Relaxed crystal structures

CoNi7Si8 (P-1), relaxed in r2SCAN+rVV10:
{"group": "P-1", "cell": {"a": 7.562, "b": 7.573, "c": 8.346, "alpha": 114.4, "beta": 114.35, "gamma": 95.15}, "sites": [["Co", "2i", 0.0951, 0.2864, 0.3741], ["Ni", "2i", 0.0366, 0.3463, 0.8735], ["Ni", "2i", 0.1529, 0.9639, 0.1242], ["Ni", "2i", 0.2127, 0.9024, 0.6224], ["Ni", "2i", 0.2856, 0.5973, 0.3752], ["Ni", "2i", 0.348, 0.5365, 0.8773], ["Ni", "2i", 0.4044, 0.2145, 0.627], ["Ni", "2i", 0.4658, 0.1548, 0.1263], ["Si", "2i", 0.0155, 0.436, 0.6229], ["Si", "2i", 0.0687, 0.9908, 0.3747], ["Si", "2i", 0.1821, 0.2653, 0.1283], ["Si", "2i", 0.2332, 0.8174, 0.873], ["Si", "2i", 0.2624, 0.6827, 0.1251], ["Si", "2i", 0.3177, 0.2355, 0.8754], ["Si", "2i", 0.4259, 0.5104, 0.6218], ["Si", "2i", 0.486, 0.0685, 0.3751]]}

Ni2ZrIn (Fm-3m), relaxed in r2SCAN+rVV10:
{"group": "Fm-3m", "cell": {"a": 6.246}, "sites": [["Ni", "8c", 0.25, 0.25, 0.25], ["Zr", "4a", 0, 0, 0], ["In", "4b", 0.5, 0.5, 0.5]]}

Mg6Ni16Si7 (Fm-3m), relaxed in r2SCAN+rVV10:
{"group": "Fm-3m", "cell": {"a": 11.179}, "sites": [["Mg", "24e", 0.2955, 0, 0], ["Ni", "32f", 0.118, 0.118, 0.118], ["Ni", "32f", 0.3314, 0.3314, 0.3314], ["Si", "4a", 0, 0, 0], ["Si", "24d", 0, 0.25, 0.25]]}

UNi2Ge2 (I4/mmm), relaxed in r2SCAN+rVV10:
{"group": "I4/mmm", "cell": {"a": 4.111, "c": 9.427}, "sites": [["U", "2a", 0, 0, 0], ["Ni", "4d", 0, 0.5, 0.25], ["Ge", "4e", 0, 0, 0.3687]]}

HfNiAl (P-62m), relaxed in r2SCAN+rVV10:
{"group": "P-62m", "cell": {"a": 6.822, "c": 3.418}, "sites": [["Hf", "3f", 0.4083, 0, 0], ["Ni", "1a", 0, 0, 0], ["Ni", "2d", "1/3", "2/3", 0.5], ["Al", "3g", 0.7502, 0, 0.5]]}

CaNi4Sn2 (I4/mcm), relaxed in r2SCAN+rVV10:
{"group": "I4/mcm", "cell": {"a": 7.617, "c": 7.755}, "sites": [["Ca", "4a", 0, 0, 0.25], ["Ni", "16l", 0.1389, 0.6389, 0.1648], ["Sn", "8h", 0.341, 0.841, 0]]}

Tb2Ni2Sn (P4/mbm), relaxed in r2SCAN+rVV10:
{"group": "P4/mbm", "cell": {"a": 7.293, "c": 3.654}, "sites": [["Tb", "4g", 0.1757, 0.6757, 0], ["Ni", "4h", 0.3804, 0.8804, 0.5], ["Sn", "2b", 0, 0, 0.5]]}

LuNi4B (P6/mmm), relaxed in r2SCAN+rVV10:
{"group": "P6/mmm", "cell": {"a": 4.866, "c": 6.848}, "sites": [["Lu", "1a", 0, 0, 0], ["Lu", "1b", 0, 0, 0.5], ["Ni", "2c", "1/3", "2/3", 0], ["Ni", "6i", 0.5, 0, 0.29], ["B", "2d", "1/3", "2/3", 0.5]]}

Dy5Ni2Sb (I4/mcm), relaxed in r2SCAN+rVV10:
{"group": "I4/mcm", "cell": {"a": 7.593, "c": 13.075}, "sites": [["Dy", "4c", 0, 0, 0], ["Dy", "16l", 0.1563, 0.6563, 0.1366], ["Ni", "8h", 0.3692, 0.8692, 0], ["Sb", "4a", 0, 0, 0.25]]}

Ho2Ni2In (Cmmm), relaxed in r2SCAN+rVV10:
{"group": "Cmmm", "cell": {"a": 3.851, "b": 14.075, "c": 3.597}, "sites": [["Ho", "4i", 0, 0.1383, 0], ["Ni", "4j", 0, 0.3007, 0.5], ["In", "2c", 0.5, 0, 0.5]]}

La3Ni3Zn (Cmcm), relaxed in r2SCAN+rVV10:
{"group": "Cmcm", "cell": {"a": 4.265, "b": 10.013, "c": 13.543}, "sites": [["La", "4c", 0, 0.0056, 0.25], ["La", "8f", 0, 0.2876, 0.1043], ["Ni", "4c", 0, 0.7037, 0.25], ["Ni", "8f", 0, 0.4285, 0.5833], ["Zn", "4a", 0, 0, 0]]}

LuNi5Sn (Pnma), relaxed in r2SCAN+rVV10:
{"group": "Pnma", "cell": {"a": 7.896, "b": 4.755, "c": 10.084}, "sites": [["Lu", "4c", 0.2473, 0.25, 0.0617], ["Ni", "4c", 0.0461, 0.25, 0.5993], ["Ni", "4c", 0.3109, 0.25, 0.7415], ["Ni", "4c", 0.4154, 0.25, 0.5166], ["Ni", "8d", 0.0661, 0.5001, 0.8097], ["Sn", "4c", 0.1398, 0.25, 0.3618]]}
